Relaxed point defects in GeSi15 (P1)

Each is one defect in a periodic cell, named by the atoms that it adds and removes. Nearby atoms may have rearranged, and its site needn't be the most stable one. Unless it was free, the lattice is the bulk crystal's, which may come from another functional.

Al in place of one Si atom (AlGe8Si119, charge -1), relaxed in r2SCAN:
128
Lattice="1.726 -10.8278 -8.56 8.6262 -6.7678 8.5607 -8.6281 -6.7671 8.5601" pbc="T T T"
Ge 1.726 -10.826 -8.553
Si 0.872 -10.485 -4.808
Si 1.72 -8.282 -4.817
Si 2.594 -12.014 -4.28
Si -1.721 -12.841 -3.236
Si -0.843 -10.65 -3.199
Si -0.013 -14.357 -2.684
Si 2.595 -7.774 -2.687
Si 3.456 -11.505 -2.144
Ge -4.302 -15.213 -1.611
Ge 4.346 -15.211 -1.636
Si -3.426 -12.98 -1.615
Si 5.218 -12.991 -1.629
Ge -0.852 -6.404 -1.611
Si 0.025 -4.175 -1.613
Si 0.021 -10.135 -1.067
Si 0.892 -7.956 -1.066
Si 0.816 -13.82 -0.558
Si 1.722 -11.659 -0.54
Al 2.577 -15.357 0.029
Ge -3.452 -8.798 0.002
Ge 5.173 -8.801 0.001
Si -2.6 -12.51 0.542
Si 6.037 -12.517 0.533
Si -1.69 -10.337 0.545
Si 0.869 -3.714 0.536
Si -1.711 -16.236 1.071
Si 6.895 -16.238 1.068
Si -0.876 -14.023 1.052
Si 7.759 -14.041 1.061
Si 1.73 -7.439 1.071
Si 2.593 -5.243 1.051
Si -0.023 -17.789 1.625
Si 8.597 -17.764 1.637
Si 2.586 -11.176 1.606
Si 3.424 -8.976 1.637
Si -5.176 -14.877 2.148
Si -4.331 -12.678 2.131
Si -0.861 -3.875 2.142
Si 3.483 -14.854 2.205
Si 4.327 -12.672 2.162
Si -1.721 -6.073 2.151
Si -4.303 -18.608 2.683
Si 4.312 -18.596 2.66
Si -3.448 -16.408 2.66
Si 5.18 -16.398 2.687
Si -0.849 -9.811 2.677
Si 0.001 -7.608 2.669
Si 6.024 -20.12 3.202
Si 0.004 -13.535 3.19
Si 8.621 -13.531 3.197
Si 0.868 -11.339 3.214
Si 3.441 -4.739 3.186
Si 0.88 -17.236 3.734
Si -4.296 -8.454 3.747
Si -3.451 -6.247 3.747
Si 5.172 -6.248 3.744
Si 1.741 -15.037 3.759
Si 4.319 -8.449 3.752
Si 1.726 -20.968 4.268
Si 2.592 -18.772 4.269
Si -3.456 -12.182 4.256
Si 5.184 -12.155 4.282
Si -2.584 -9.995 4.268
Si 6.045 -9.967 4.291
Si 0 -3.381 4.279
Si -2.584 -15.902 4.794
Si 6.059 -15.912 4.808
Si -1.733 -13.708 4.772
Si 6.888 -13.705 4.784
Si 0.861 -7.102 4.804
Si 1.729 -4.911 4.775
Si -1.697 -19.594 5.339
Si -0.839 -17.405 5.333
Si -6.883 -10.812 5.342
Si 1.744 -10.813 5.343
Si -6.018 -8.618 5.346
Si 2.595 -8.613 5.351
Si 0.008 -21.139 5.878
Si 2.584 -14.539 5.893
Si -5.167 -12.345 5.873
Si 3.458 -12.343 5.886
Si -2.575 -5.741 5.876
Si 6.06 -5.748 5.874
Si 3.452 -18.263 6.407
Si -4.321 -16.078 6.379
Si 4.307 -16.069 6.381
Si -1.729 -9.479 6.396
Si 6.91 -9.449 6.416
Si -0.878 -7.297 6.385
Ge -0.853 -13.186 6.947
Si 0.026 -10.955 6.948
Si 0.008 -16.917 7.484
Si 0.894 -14.737 7.512
Si -5.161 -8.119 7.488
Si 3.456 -8.111 7.491
Si -4.275 -5.936 7.495
Si 4.355 -5.93 7.476
Si 0.857 -20.626 8.021
Si 1.73 -18.435 8.018
Si -4.316 -11.83 8.011
Si 4.311 -11.825 8.024
Si -3.441 -9.641 8.019
Si 5.18 -9.63 8.019
Si 2.577 -22.127 8.584
Si -2.599 -13.332 8.582
Si 6.029 -13.327 8.586
Ge -0.019 -6.8 8.552
Si -1.694 -17.11 9.105
Si 0.877 -10.499 9.098
Si -6.864 -8.305 9.108
Si 1.736 -8.319 9.096
Si 1.728 -14.217 9.645
Si 2.589 -12.023 9.626
Si 2.566 -17.936 10.17
Si 3.426 -15.746 10.199
Si -2.61 -9.142 10.176
Si 6.028 -9.134 10.165
Si -1.725 -12.842 10.71
Si -0.863 -10.647 10.694
Si -0.863 -16.573 11.242
Si -0.004 -14.377 11.234
Si 0.852 -18.1 11.779
Si 3.451 -11.496 11.757
Si -4.319 -9.315 11.782
Si 1.716 -11.674 13.339
Si 0.877 -13.874 13.36
Si -0.853 -14.033 14.942

In in place of one Si atom (Ge4InSi59, charge -1), relaxed in r2SCAN:
64
Lattice="-5.1761 8.7978 -0.0003 -5.1771 2.0304 8.5601 12.0773 2.0297 8.5606" pbc="T T T"
Si -2.594 7.796 2.668
Si -1.742 4.057 3.207
Si -0.908 6.258 3.209
Si 0.004 2.556 3.743
Si -6.019 9.151 3.743
Si -5.17 5.441 4.277
Si -4.307 7.621 4.275
Si 4.323 1.7 4.798
Si -3.471 3.881 4.785
Si -0.008 6.789 5.313
Si 0.875 8.986 5.342
Si -7.711 8.982 5.354
Si 1.702 5.278 5.847
Si 0.875 3.058 5.879
Si -3.453 8.124 6.398
Si -2.599 10.301 6.376
Ge 6.142 4.436 6.844
Ge -2.576 4.411 6.95
Si -1.699 6.648 6.947
Si -0.825 2.859 7.497
Si 7.808 2.891 7.495
Si -6.878 9.469 7.5
Si 1.725 9.52 7.486
Si -6.042 5.765 8.023
Si 2.468 5.873 7.961
Si -5.161 7.956 8.028
Si 3.427 8 8.001
Si -4.322 4.266 8.585
In 4.297 4.289 8.588
Ge -1.769 10.709 8.563
Ge 6.894 10.825 8.559
Si -0.871 7.09 9.114
Si 7.76 7.104 9.093
Si -8.602 9.288 9.099
Si 0.027 9.257 9.102
Si 0.022 3.373 9.631
Si 8.617 3.391 9.647
Si 0.845 5.585 9.594
Si 9.487 5.586 9.624
Si -4.358 8.441 10.195
Si 4.297 8.453 10.159
Si -3.487 10.613 10.198
Si 5.145 10.655 10.193
Si -3.445 4.759 10.712
Si -2.603 6.963 10.701
Si 6.047 6.963 10.722
Si 5.236 4.78 10.85
Si -1.719 3.225 11.219
Si 0.87 9.822 11.233
Si 6.922 3.222 11.273
Si 1.736 6.086 11.716
Si 2.587 8.295 11.77
Si 3.454 4.59 12.338
Si -2.578 11.178 12.303
Si -1.725 7.452 12.83
Si -0.858 9.65 12.831
Si 0.019 5.928 13.297
Si 7.801 3.694 13.389
Si 3.488 8.832 13.893
Si 5.182 7.28 14.441
Si 4.324 5.073 14.465
Si 6.043 3.548 14.935
Si 0 10.157 14.972
Si 1.774 8.69 15.477

In in place of one Si atom (Ge4InSi59, charge +1), relaxed in r2SCAN:
64
Lattice="-5.1761 8.7978 -0.0003 -5.1771 2.0304 8.5601 12.0773 2.0297 8.5606" pbc="T T T"
Si -3.439 7.258 0.544
Si -2.591 3.558 1.077
Si 1.708 2.731 2.158
Si -2.616 7.791 2.668
Si -1.742 4.069 3.207
Si -0.914 6.284 3.208
Si -0.025 2.549 3.744
Si -6.041 9.138 3.756
Si -5.172 5.429 4.301
Si -4.322 7.626 4.28
Si 4.321 1.679 4.779
Si -3.467 3.888 4.794
Si -0.021 6.788 5.314
Si 0.87 8.977 5.346
Si -7.735 8.964 5.374
Si 1.681 5.266 5.834
Si 0.839 3.053 5.87
Si 2.564 1.526 6.34
Si -3.471 8.106 6.409
Si 5.177 8.095 6.423
Ge 6.157 4.333 6.827
Si -1.707 6.659 6.949
Ge -2.591 4.41 6.961
Si 7.853 2.849 7.516
Si -0.843 2.864 7.498
Si -6.898 9.464 7.505
Si 1.74 9.466 7.484
Si -6.048 5.763 8.042
Si 2.404 5.827 7.963
Si -5.171 7.974 8.036
Si 3.453 7.954 8.028
Ge -1.811 10.632 8.534
Si -4.329 4.272 8.593
In 4.325 4.349 8.61
Ge 6.885 10.817 8.573
Si -0.923 7.125 9.114
Si 7.753 7.087 9.11
Si 0.064 9.304 9.122
Si -0.025 3.4 9.627
Si 0.805 5.629 9.619
Si 8.622 3.382 9.665
Si 4.295 8.44 10.178
Si -4.358 8.47 10.184
Si 5.143 10.65 10.206
Si -3.492 10.696 10.22
Si -2.628 6.979 10.715
Si 6.048 6.969 10.74
Si 5.239 4.763 10.888
Si -1.752 3.225 11.219
Si 6.936 3.222 11.29
Si 0.874 9.825 11.267
Si 1.735 6.09 11.725
Si 2.583 8.291 11.789
Si -2.567 11.183 12.327
Si 3.445 4.598 12.364
Si -1.733 7.448 12.837
Si -0.863 9.641 12.846
Si -0.001 5.91 13.29
Si 7.805 3.696 13.406
Si 3.474 8.793 13.916
Si 4.348 5.06 14.476
Si 5.187 7.276 14.466
Si 0.876 12.33 14.952
Si 1.752 8.653 15.519

In in place of one Si atom (Ge4InSi59, charge +3), relaxed in r2SCAN:
64
Lattice="-5.1761 8.7978 -0.0003 -5.1771 2.0304 8.5601 12.0773 2.0297 8.5606" pbc="T T T"
Si -2.585 3.565 1.065
Si 1.721 2.711 2.143
Si -2.584 7.78 2.663
Si -1.727 4.053 3.195
Si -0.887 6.259 3.203
Si -0.014 2.545 3.735
Si -6.027 9.136 3.747
Si -5.16 5.443 4.295
Si -4.307 7.635 4.273
Si 4.327 1.67 4.767
Si -3.462 3.908 4.784
Si -0.003 6.779 5.315
Si 0.876 8.97 5.334
Si -7.736 8.992 5.369
Si 1.714 5.227 5.817
Si 0.845 3.03 5.862
Si 2.577 1.511 6.337
Si -3.459 8.093 6.401
Ge 6.177 4.407 6.763
Si -1.689 6.646 6.942
Ge -2.582 4.402 6.952
Si -0.836 2.861 7.488
Si 7.809 2.855 7.538
Si -6.886 9.466 7.5
Si 1.715 9.478 7.468
Si 2.403 5.895 7.925
Si -6.038 5.761 8.031
Si -5.165 7.969 8.023
Si 3.484 7.977 8.023
Ge -1.816 10.639 8.525
Si -4.324 4.27 8.579
In 4.354 4.285 8.631
Ge 6.9 10.817 8.569
Si -0.89 7.117 9.089
Si 7.769 7.096 9.105
Si -8.6 9.292 9.1
Si 0.068 9.294 9.129
Si -0.017 3.377 9.611
Si 0.849 5.586 9.624
Si 8.632 3.394 9.664
Si -4.333 8.444 10.161
Si 4.297 8.464 10.178
Si -3.498 10.669 10.22
Si 5.152 10.664 10.201
Si -2.607 6.95 10.695
Si 6.053 6.996 10.727
Si 5.25 4.803 10.914
Si -1.742 3.216 11.211
Si 6.929 3.228 11.282
Si 0.872 9.836 11.26
Si 1.747 6.109 11.726
Si 2.583 8.313 11.781
Si -2.567 11.174 12.31
Si 3.419 4.597 12.357
Si -1.724 7.455 12.807
Si -0.862 9.652 12.833
Si -0.016 5.911 13.273
Si 7.81 3.725 13.4
Si 3.482 8.819 13.896
Si 4.34 5.101 14.453
Si 5.183 7.307 14.454
Si 6.038 3.571 14.949
Si 0.005 10.162 14.954
Si 1.761 8.704 15.513

In in place of one Si atom (Ge4InSi59, atomic moments summing to 0.5 μB), relaxed in r2SCAN:
64
Lattice="-5.1761 8.7978 -0.0003 -5.1771 2.0304 8.5601 12.0773 2.0297 8.5606" pbc="T T T"
Si -2.586 3.559 1.065
Si 1.723 2.733 2.148
Si -2.6 7.794 2.664
Si -1.738 4.066 3.202
Si -0.905 6.273 3.203
Si -0.007 2.554 3.737
Si -6.027 9.147 3.744
Si -5.166 5.436 4.283
Si -4.311 7.627 4.272
Si 4.327 1.692 4.782
Si -3.464 3.886 4.786
Si -0.011 6.791 5.31
Si 0.876 8.983 5.341
Si -7.717 8.974 5.36
Si 1.695 5.275 5.832
Si 0.858 3.061 5.868
Si 2.572 1.521 6.347
Si -3.457 8.12 6.4
Ge 6.154 4.381 6.829
Si -1.7 6.655 6.944
Ge -2.579 4.413 6.951
Si -0.831 2.862 7.493
Si 7.839 2.868 7.501
Si -6.884 9.469 7.499
Si 1.741 9.493 7.481
Si -6.041 5.767 8.027
Si 2.435 5.85 7.956
Si -5.162 7.968 8.026
Si 3.448 7.973 8.01
Ge -1.795 10.664 8.545
Si -4.323 4.271 8.583
In 4.317 4.32 8.593
Ge 6.895 10.824 8.562
Si -0.895 7.117 9.109
Si 7.761 7.097 9.097
Si -8.606 9.289 9.097
Si 0.055 9.286 9.11
Si -0.003 3.394 9.625
Si 0.826 5.613 9.602
Si 8.623 3.388 9.652
Si 4.301 8.449 10.164
Si -4.353 8.46 10.183
Si -3.492 10.661 10.211
Si 5.149 10.654 10.193
Si -2.612 6.973 10.702
Si 6.051 6.966 10.723
Si 5.241 4.77 10.868
Si -1.734 3.226 11.215
Si 0.879 9.826 11.25
Si 6.935 3.223 11.279
Si 1.74 6.091 11.716
Si 2.592 8.294 11.775
Si 3.453 4.596 12.349
Si -2.569 11.184 12.314
Si -1.724 7.453 12.827
Si -0.856 9.649 12.835
Si 0.013 5.92 13.286
Si 7.809 3.696 13.394
Si 3.484 8.815 13.902
Si 5.19 7.281 14.447
Si 4.342 5.07 14.467
Si 6.053 3.543 14.94
Si 0.006 10.144 14.972
Si 1.766 8.669 15.494

In in place of one Si atom (Ge4InSi59, charge +2, atomic moments summing to 0.5 μB), relaxed in r2SCAN:
64
Lattice="-5.1761 8.7978 -0.0003 -5.1771 2.0304 8.5601 12.0773 2.0297 8.5606" pbc="T T T"
Si 1.769 2.729 2.221
Si -2.578 7.795 2.689
Si -0.864 6.28 3.229
Si -1.73 4.077 3.256
Si -6.026 9.142 3.75
Si -0.007 2.551 3.757
Si -4.319 7.613 4.268
Si 4.363 1.684 4.807
Si -3.486 3.89 4.811
Si 0.037 6.779 5.347
Si 0.896 8.983 5.36
Si 0.886 3.043 5.871
Si 1.745 5.255 5.88
Si 2.612 1.541 6.367
Si -3.418 8.113 6.383
Ge -2.56 4.399 6.947
Ge 6.048 4.404 6.939
Si -1.672 6.65 6.961
Si -0.791 2.853 7.5
Si 7.801 2.878 7.486
Si -6.921 9.459 7.473
Si 1.753 9.471 7.488
In -6.092 5.744 7.981
Si 2.591 5.758 8.016
Si 3.471 7.968 8.008
Si -5.059 8.151 8.039
Ge -1.725 10.813 8.545
Si 4.309 4.271 8.569
Ge 6.878 10.822 8.553
Si -4.158 4.186 8.679
Si -0.847 7.108 9.101
Si 7.738 7.119 9.067
Si -8.585 9.301 9.119
Si 0.037 9.303 9.089
Si 0.007 3.377 9.639
Si 8.613 3.37 9.632
Si 0.873 5.592 9.612
Si 9.36 5.599 9.788
Si -4.3 8.476 10.199
Si 4.29 8.462 10.152
Si -3.445 10.687 10.205
Si 5.148 10.668 10.203
Si 5.174 4.746 10.693
Si -2.564 6.968 10.707
Si 6.014 6.958 10.66
Si 6.878 3.218 11.228
Si 0.852 9.813 11.217
Si -1.695 3.219 11.255
Si 1.724 6.088 11.746
Si 2.553 8.301 11.729
Si 3.434 4.57 12.28
Si -2.566 11.165 12.312
Si 6.904 7.435 12.77
Si -1.711 7.455 12.837
Si -0.852 9.653 12.838
Si 7.774 3.708 13.349
Si -0.002 5.928 13.335
Si 3.431 8.8 13.836
Si 4.321 10.994 13.888
Si 5.12 7.255 14.265
Si 4.299 5.055 14.396
Si 6.037 3.568 14.927
Si 0.014 10.153 14.966
Si 1.762 8.671 15.477

P in place of one Si atom (Ge8PSi119, charge +1), relaxed in r2SCAN:
128
Lattice="1.726 -10.8278 -8.56 8.6262 -6.7678 8.5607 -8.6281 -6.7671 8.5601" pbc="T T T"
Si 0.873 -10.493 -4.817
Si 1.722 -8.287 -4.828
Si 1.728 -14.2 -4.287
Si 2.601 -12.012 -4.287
Si -1.703 -12.842 -3.212
Si -0.847 -10.648 -3.214
Si 0.011 -14.372 -2.677
Si 2.582 -7.774 -2.691
Si 3.455 -11.5 -2.15
Ge -4.3 -15.212 -1.621
Ge 4.322 -15.222 -1.609
Si -3.425 -12.98 -1.615
Si 5.202 -12.988 -1.605
Ge -0.856 -6.399 -1.626
Si 0.037 -4.18 -1.613
Si 0.014 -10.151 -1.074
Si 0.885 -7.968 -1.06
Si 0.862 -13.856 -0.538
Si 1.736 -11.669 -0.54
Ge 1.718 -17.588 0.001
Si 2.579 -15.358 0.026
Ge 5.172 -8.797 -0.002
Ge 0 -0.002 0
Si -2.584 -12.505 0.533
Si 6.045 -12.514 0.546
Si -1.684 -10.327 0.548
Si 0.876 -3.713 0.535
Si -1.723 -16.231 1.073
Si 6.905 -16.242 1.072
Si -0.861 -14.032 1.062
Si 7.765 -14.044 1.059
Si 1.728 -7.437 1.07
Si 2.592 -5.242 1.062
Si -0.022 -17.757 1.641
Si 8.598 -17.778 1.624
Si 2.58 -11.164 1.607
Si 3.425 -8.97 1.632
Si -5.173 -14.873 2.141
Si -4.312 -12.678 2.134
Si 4.307 -12.675 2.148
Si -0.852 -3.876 2.136
Si 3.453 -14.871 2.152
Si -1.738 -6.057 2.152
Si -0.012 -7.608 2.65
Si -4.295 -18.608 2.677
Si 4.32 -18.603 2.681
Si -3.454 -16.405 2.663
Si 5.173 -16.406 2.664
Si -0.849 -9.81 2.687
Si -2.577 -20.133 3.219
Si 6.035 -20.128 3.224
Si -0.003 -13.527 3.201
Si 8.63 -13.532 3.19
Si 0.875 -11.341 3.222
Si 3.452 -4.729 3.196
Si 1.728 -15.033 3.75
Si 4.324 -8.444 3.742
Si 5.176 -6.245 3.741
Si 0.872 -17.239 3.76
Si -4.304 -8.454 3.755
Si -3.454 -6.255 3.753
Si 2.59 -18.776 4.277
Si -3.455 -12.175 4.268
Si 5.196 -12.164 4.278
Si -2.583 -9.984 4.278
Si 6.05 -9.968 4.262
Si -2.592 -15.9 4.796
Si 6.047 -15.906 4.793
Si -1.74 -13.707 4.778
Si 6.896 -13.713 4.772
Si 0.855 -7.093 4.785
Si 1.717 -4.905 4.777
Si -1.707 -19.61 5.35
Si -0.859 -17.41 5.35
Si -6.878 -10.814 5.339
Si 2.593 -8.605 5.331
Si 1.743 -10.798 5.359
Si -6.028 -8.617 5.352
Si 0.007 -21.142 5.882
Si 2.6 -14.543 5.896
Si -5.169 -12.348 5.881
Si 3.465 -12.336 5.891
Si -2.582 -5.738 5.881
Si 6.044 -5.743 5.872
Si 3.452 -18.266 6.409
Si -4.328 -16.072 6.381
Si 4.315 -16.078 6.377
Si -1.727 -9.459 6.409
Si 6.906 -9.483 6.399
Si -0.868 -7.27 6.379
Ge -0.859 -13.183 6.946
Si 0.015 -10.953 6.944
Si 0.01 -16.924 7.486
Si 0.885 -14.738 7.494
Si -5.161 -8.12 7.49
Si 3.442 -8.131 7.479
Si -4.282 -5.936 7.497
Si 4.352 -5.95 7.497
Si 0.86 -20.628 8.018
Si 1.733 -18.438 8.019
Si -4.315 -11.827 8.019
P 4.312 -11.83 8.022
Si -3.44 -9.637 8.024
Si 5.177 -9.649 8.015
Si 2.578 -22.129 8.576
Ge 5.159 -15.563 8.561
Si -2.6 -13.33 8.583
Si 6.024 -13.324 8.577
Si -1.696 -17.103 9.102
Si 0.876 -10.473 9.077
Si -6.865 -8.303 9.106
Si 1.754 -8.296 9.109
Si 1.742 -14.217 9.618
Si 2.596 -12.008 9.615
Si 2.577 -17.941 10.165
Si 3.427 -15.747 10.205
Si 6.023 -9.156 10.175
Si -2.585 -9.132 10.167
Si -1.723 -12.839 10.705
Si -0.85 -10.651 10.696
Si -0.842 -16.57 11.225
Si 0.005 -14.363 11.222
Si 0.864 -18.103 11.775
Si 3.463 -11.499 11.756
Si -0.002 -10.141 12.829
Si 1.705 -11.681 13.33
Si 0.862 -13.881 13.359
Si -0.879 -14.044 14.948

One interstitial H atom (Ge4HSi60, charge +1), loosely relaxed in r2SCAN:
65
Lattice="-5.1761 8.7978 -0.0003 -5.1771 2.0304 8.5601 12.0773 2.0297 8.5606" pbc="T T T"
Ge 0.145 0.101 0.4
Si -3.365 7.219 0.582
Si -2.588 3.566 1.079
Si 1.75 2.777 2.22
Si 3.449 1.209 2.686
Si -2.569 7.8 2.721
Si -1.734 4.078 3.219
Si -0.858 6.268 3.237
Si -0.012 2.57 3.77
Si -6.038 9.161 3.795
Si -5.186 5.431 4.278
Si 3.447 5.445 4.292
Si -4.318 7.624 4.29
Si 4.311 1.702 4.819
Si -3.473 3.907 4.793
Si 0.013 6.79 5.363
Si -7.771 8.986 5.373
Si 0.863 8.99 5.36
Si 0.864 3.07 5.897
Si 1.729 5.269 5.895
Si 2.572 1.535 6.392
Si -3.453 8.135 6.419
Si 5.163 8.1 6.433
Ge -2.577 4.411 6.964
Ge 6.036 4.421 6.954
Si -1.711 6.653 6.954
Si -0.828 2.874 7.517
Si 7.781 2.863 7.482
Si -6.886 9.491 7.498
Si 1.72 9.483 7.499
Si -6.056 5.774 8.036
Si 2.577 5.779 8.031
Si -5.173 7.965 8.022
Si 3.44 7.976 8.035
Ge 3.436 2.038 8.572
Si 4.29 4.275 8.58
Si -4.277 4.368 8.647
Si -0.873 7.123 9.1
Si 7.756 7.102 9.115
Si 0.017 9.299 9.111
Si 8.626 3.404 9.607
Si 0.843 5.602 9.613
Si -0.004 3.399 9.653
Si 4.288 8.449 10.183
Si -4.339 8.47 10.175
Si -3.487 10.662 10.2
Si 5.087 10.658 10.268
Si 5.159 4.761 10.7
Si -2.583 6.998 10.72
Si 6.027 6.954 10.709
Si 6.885 3.221 11.176
Si 0.863 9.819 11.242
Si 1.684 6.114 11.746
Si 2.574 8.297 11.787
Si 3.397 4.592 12.252
Si -2.601 11.18 12.317
Si -0.866 9.666 12.839
Si 7.79 3.728 13.284
Si -0.025 5.934 13.347
Si 3.461 8.817 13.914
Si 4.238 5.129 14.372
Si 5.181 7.293 14.446
Si 5.906 3.521 14.645
Si 1.756 8.676 15.52
H 6.487 4.142 15.947

One interstitial H atom (Ge4HSi60, charge -1), relaxed in r2SCAN:
65
Lattice="-5.1761 8.7978 -0.0003 -5.1771 2.0304 8.5601 12.0773 2.0297 8.5606" pbc="T T T"
Ge -5.165 8.796 0.006
Si -3.419 7.246 0.546
Si 1.734 2.732 2.165
Si -2.582 7.793 2.67
Si -1.728 4.066 3.205
Si -0.864 6.269 3.214
Si -0.003 2.551 3.748
Si -6.031 9.142 3.752
Si -5.176 5.419 4.276
Si 3.399 5.479 4.273
Si -4.309 7.617 4.277
Si 4.302 1.62 4.832
Si -3.459 3.891 4.788
Si 0.01 6.774 5.356
Si -7.751 8.982 5.351
Si 0.883 8.963 5.373
Si 0.875 3.051 5.884
Si 1.727 5.259 5.891
Si -3.463 8.118 6.424
Si -2.597 10.306 6.406
Ge 5.998 4.372 6.777
Ge -2.571 4.41 6.963
Si -1.703 6.65 6.963
Si -0.818 2.859 7.51
Si 7.772 2.882 7.476
Si -6.895 9.479 7.493
Si 1.754 9.476 7.505
Si -6.041 5.759 8.028
Si 2.602 5.756 8.019
Si -5.187 7.959 8.022
Si 3.471 7.954 8.021
Si 4.346 4.271 8.533
Ge 3.459 2.037 8.577
Si -4.317 4.269 8.599
Si -0.848 7.104 9.115
Si 7.767 7.096 9.084
Si 0.04 9.285 9.111
Si 0.017 3.395 9.648
Si 8.63 3.375 9.618
Si 0.89 5.589 9.62
Si 9.489 5.578 9.626
Si -4.331 8.458 10.161
Si 4.319 8.458 10.166
Si -3.473 10.655 10.2
Si 5.16 10.655 10.188
Si 5.191 4.738 10.685
Si 6.048 6.941 10.696
Si -2.592 6.961 10.702
Si -1.718 3.232 11.238
Si 6.909 3.214 11.218
Si 0.876 9.809 11.251
H -0.76 5.476 11.521
Si 1.791 6.103 11.729
Si 2.616 8.303 11.783
Si 3.478 4.579 12.295
Si -2.582 11.185 12.319
Si -0.859 9.67 12.853
Si -0.146 5.839 13.006
Si 7.77 3.718 13.358
Si 3.469 8.814 13.919
Si 4.321 5.075 14.44
Si 5.183 7.277 14.444
Si 6.042 3.556 14.946
Si 0.021 10.158 14.984
Si 1.737 8.629 15.505

One interstitial H atom (Ge4HSi60, atomic moments summing to 0.3 μB), loosely relaxed in r2SCAN:
65
Lattice="-5.1761 8.7978 -0.0003 -5.1771 2.0304 8.5601 12.0773 2.0297 8.5606" pbc="T T T"
Ge 0.174 0.12 0.443
Si -3.354 7.229 0.617
Si -2.593 3.572 1.074
Si 1.738 2.768 2.2
Si 3.447 1.21 2.681
Si -2.554 7.794 2.739
Si -1.737 4.084 3.215
Si -0.84 6.267 3.249
Si -0.016 2.57 3.764
Si -6.047 9.165 3.808
Si -5.187 5.44 4.278
Si -4.319 7.633 4.294
Si 4.31 1.707 4.815
Si -3.476 3.91 4.787
Si 0.023 6.793 5.371
Si -7.78 9.001 5.389
Si 0.864 8.995 5.354
Si 0.859 3.073 5.895
Si 1.73 5.269 5.897
Si 2.571 1.541 6.39
Si -3.455 8.14 6.425
Si 5.146 8.088 6.393
Ge -2.584 4.42 6.958
Ge 6.04 4.424 6.953
Si -1.709 6.658 6.955
Si -0.835 2.879 7.513
Si 7.791 2.868 7.483
Si -6.898 9.499 7.513
Si 1.727 9.489 7.492
Si -6.059 5.785 8.03
Si 2.58 5.78 8.032
Si -5.176 7.976 8.028
Si 3.448 7.977 8.022
Ge 3.44 2.044 8.571
Si 4.297 4.283 8.584
Si -4.29 4.367 8.632
Si -0.87 7.128 9.1
Si 7.757 7.117 9.112
Si 0.025 9.304 9.105
Si -0.003 3.404 9.648
Si 8.637 3.398 9.606
Si 0.843 5.608 9.611
Si -4.331 8.472 10.18
Si 4.293 8.463 10.173
Si -3.486 10.669 10.199
Si 5.104 10.667 10.277
Si 5.166 4.767 10.707
Si -2.586 6.983 10.713
Si 6.028 6.963 10.705
Si 6.896 3.231 11.181
Si 0.865 9.829 11.237
Si 1.682 6.121 11.745
Si 2.577 8.305 11.778
Si 3.402 4.604 12.259
Si -2.595 11.187 12.313
Si -1.74 7.467 12.839
Si -0.876 9.649 12.819
Si 7.78 3.734 13.296
Si -0.027 5.939 13.342
Si 3.458 8.826 13.909
Si 4.245 5.133 14.376
Si 5.175 7.301 14.442
Si 5.877 3.497 14.61
Si 1.749 8.686 15.514
H 6.463 3.876 16.016
